Relaxed structures from a DFT study of AlH(Me-amd) adsorbed on Al/Rh-terminated RhAl(110)

They can include metastable forms and reference structures, such as a clean host or a free molecule. Learned potentials proposed many of the starting structures, and made any amorphous part.

A slab (Al33C4H10N2Rh32), relaxed in rev-vdW-DF2 with the first 32 atoms held:
81
Lattice="10.3569 0 0 -3.4523 9.7646 0 0 0 25" pbc="T T F"
Rh 0.863 1.221 6
Al 3.452 1.221 6
Rh 6.042 1.221 6
Al 8.631 1.221 6
Al 0 3.662 6
Rh 2.589 3.662 6
Al 5.178 3.662 6
Rh 7.768 3.662 6
Rh -0.863 6.103 6
Al 1.726 6.103 6
Rh 4.315 6.103 6
Al 6.905 6.103 6
Al -1.726 8.544 6
Rh 0.863 8.544 6
Al 3.452 8.544 6
Rh 6.042 8.544 6
Al 0 0 8.114
Rh 2.589 0 8.114
Al 5.178 0 8.114
Rh 7.768 0 8.114
Rh -0.863 2.441 8.114
Al 1.726 2.441 8.114
Rh 4.315 2.441 8.114
Al 6.905 2.441 8.114
Al -1.726 4.882 8.114
Rh 0.863 4.882 8.114
Al 3.452 4.882 8.114
Rh 6.042 4.882 8.114
Rh -2.589 7.324 8.114
Al 0 7.324 8.114
Rh 2.589 7.324 8.114
Al 5.179 7.324 8.114
Rh 0.856 1.225 10.184
Al 3.451 1.221 10.246
Rh 6.045 1.218 10.187
Rh 2.554 3.683 10.208
Al 5.183 3.657 10.245
Rh 7.776 3.656 10.184
Rh -0.83 6.077 10.209
Rh 4.312 6.113 10.183
Al 6.907 6.102 10.246
Al -1.73 8.545 10.246
Rh 0.874 8.544 10.184
Rh 6.038 8.546 10.187
Al 3.461 8.555 10.245
Al 8.627 1.214 10.261
Al -0.011 3.646 10.257
Al 1.732 6.111 10.261
Rh 4.316 2.425 12.247
Rh 6.061 4.877 12.249
Rh 7.754 7.318 12.248
Rh 2.579 0.015 12.25
Rh 9.492 2.438 12.266
Rh 2.571 7.296 12.314
Rh 4.299 9.74 12.269
Al 1.741 2.428 12.438
Al 6.893 2.429 12.434
Rh 0.853 4.866 12.437
Al 3.52 4.857 12.35
Al 8.616 4.892 12.438
Al -0.043 7.377 12.361
Al 6.899 9.749 12.434
Al 5.164 7.306 12.486
Al 1.716 9.744 12.487
H 0.657 4.594 14.055
Al 1.814 6.187 14.349
H 4.475 4.457 15.485
H -0.597 8.164 15.622
N 2.814 5.633 15.902
N 1.035 6.921 15.948
C 4.012 4.956 16.347
C 0.044 7.842 16.454
C 2.023 6.384 16.677
H 4.758 5.654 16.766
H 0.499 8.748 16.894
H 3.794 4.181 17.103
H -0.605 7.376 17.216
C 2.234 6.638 18.134
H 2.773 7.59 18.267
H 2.832 5.843 18.595
H 1.274 6.724 18.66

A slab (Al33C4H10N2Rh32), relaxed in rev-vdW-DF2 with the first 32 atoms held:
81
Lattice="10.3569 0 0 -3.4523 9.7646 0 0 0 25" pbc="T T F"
Rh 0.863 1.221 6
Al 3.452 1.221 6
Rh 6.042 1.221 6
Al 8.631 1.221 6
Al 0 3.662 6
Rh 2.589 3.662 6
Al 5.178 3.662 6
Rh 7.768 3.662 6
Rh -0.863 6.103 6
Al 1.726 6.103 6
Rh 4.315 6.103 6
Al 6.905 6.103 6
Al -1.726 8.544 6
Rh 0.863 8.544 6
Al 3.452 8.544 6
Rh 6.042 8.544 6
Al 0 0 8.114
Rh 2.589 0 8.114
Al 5.178 0 8.114
Rh 7.768 0 8.114
Rh -0.863 2.441 8.114
Al 1.726 2.441 8.114
Rh 4.315 2.441 8.114
Al 6.905 2.441 8.114
Al -1.726 4.882 8.114
Rh 0.863 4.882 8.114
Al 3.452 4.882 8.114
Rh 6.042 4.882 8.114
Rh -2.589 7.324 8.114
Al 0 7.324 8.114
Rh 2.589 7.324 8.114
Al 5.179 7.324 8.114
Rh 0.86 1.231 10.184
Al 3.454 1.22 10.246
Rh 6.074 1.195 10.208
Al 0.008 3.673 10.245
Rh 2.586 3.663 10.187
Al 5.174 3.663 10.245
Rh 7.779 3.661 10.184
Rh -0.86 6.1 10.187
Rh 4.308 6.108 10.184
Al 6.904 6.103 10.246
Al -1.723 8.539 10.245
Rh 0.871 8.539 10.184
Rh 6.006 8.566 10.208
Al 8.636 1.228 10.261
Al 1.722 6.096 10.261
Al 3.441 8.528 10.257
Rh 4.301 2.436 12.248
Rh 6.031 4.897 12.25
Rh 7.768 7.307 12.248
Rh -0.844 9.759 12.249
Rh 9.475 2.413 12.316
Rh 0.846 4.857 12.269
Rh 2.587 7.32 12.265
Al 5.163 0.01 12.437
Al 6.861 2.495 12.358
Al 3.446 4.866 12.434
Al -0.012 7.311 12.434
Al 5.194 7.311 12.438
Al -3.385 9.74 12.353
Rh 4.304 9.747 12.434
Al 1.711 2.423 12.487
Al 8.62 4.862 12.487
H 4.098 9.476 14.051
Al 8.709 1.307 14.349
H -2.486 9.299 15.528
H 6.286 3.291 15.587
N 9.668 0.727 15.917
N 7.901 2.032 15.939
C 0.471 0.006 16.388
C 6.902 2.952 16.432
C 8.857 1.465 16.686
H 1.209 0.668 16.874
H 7.35 3.849 16.897
H 7.107 8.968 17.098
H 6.227 2.479 17.167
C 9.023 1.667 18.157
H -0.698 2.548 18.339
H 9.508 0.8 18.623
H 8.055 1.848 18.641

A slab (Al33C4H10N2Rh32), relaxed in rev-vdW-DF2 with the first 32 atoms held:
81
Lattice="10.3569 0 0 -3.4523 9.7646 0 0 0 25" pbc="T T F"
Rh 0.863 1.221 6
Al 3.452 1.221 6
Rh 6.042 1.221 6
Al 8.631 1.221 6
Al 0 3.662 6
Rh 2.589 3.662 6
Al 5.178 3.662 6
Rh 7.768 3.662 6
Rh -0.863 6.103 6
Al 1.726 6.103 6
Rh 4.315 6.103 6
Al 6.905 6.103 6
Al -1.726 8.544 6
Rh 0.863 8.544 6
Al 3.452 8.544 6
Rh 6.042 8.544 6
Al 0 0 8.114
Rh 2.589 0 8.114
Al 5.178 0 8.114
Rh 7.768 0 8.114
Rh -0.863 2.441 8.114
Al 1.726 2.441 8.114
Rh 4.315 2.441 8.114
Al 6.905 2.441 8.114
Al -1.726 4.882 8.114
Rh 0.863 4.882 8.114
Al 3.452 4.882 8.114
Rh 6.042 4.882 8.114
Rh -2.589 7.324 8.114
Al 0 7.324 8.114
Rh 2.589 7.324 8.114
Al 5.179 7.324 8.114
Rh 0.87 1.215 10.184
Rh 6.039 1.223 10.187
Al 8.632 1.22 10.246
Al 0.005 3.66 10.245
Rh 2.593 3.66 10.187
Al 5.17 3.65 10.245
Rh 7.757 3.662 10.184
Rh -0.896 6.129 10.208
Al 1.725 6.104 10.246
Rh 4.319 6.093 10.184
Rh 0.856 8.549 10.184
Al 3.449 8.548 10.245
Rh 6.077 8.522 10.209
Al 3.457 1.227 10.261
Al 6.899 6.095 10.261
Al -1.715 8.56 10.257
Rh 7.768 0.016 12.248
Rh -0.852 2.425 12.25
Rh 0.878 4.888 12.248
Rh 2.571 7.328 12.25
Rh 2.591 0.003 12.265
Rh 4.333 2.466 12.269
Rh 6.06 4.909 12.315
Al 5.191 0.012 12.434
Al 10.342 0.012 12.438
Al 1.733 2.457 12.434
Al -1.681 4.827 12.354
Rh -2.577 7.339 12.436
Al 0.016 7.314 12.438
Al 5.112 7.347 12.357
Al 6.916 2.461 12.486
Al 3.468 4.899 12.487
H -2.379 7.61 14.055
Al 6.838 6.004 14.349
H -1.083 3.999 15.544
H 4.228 7.745 15.566
N 7.655 5.247 15.919
N 5.881 6.542 15.932
C 8.651 4.312 16.393
C 4.704 7.229 16.413
C 6.69 5.78 16.679
H 8.2 3.403 16.828
H 3.957 6.537 16.84
H -1.038 4.765 17.148
H 4.949 7.992 17.173
C 6.526 5.514 18.14
H 6.082 4.515 18.284
H 7.501 5.515 18.646
H 5.869 6.253 18.613
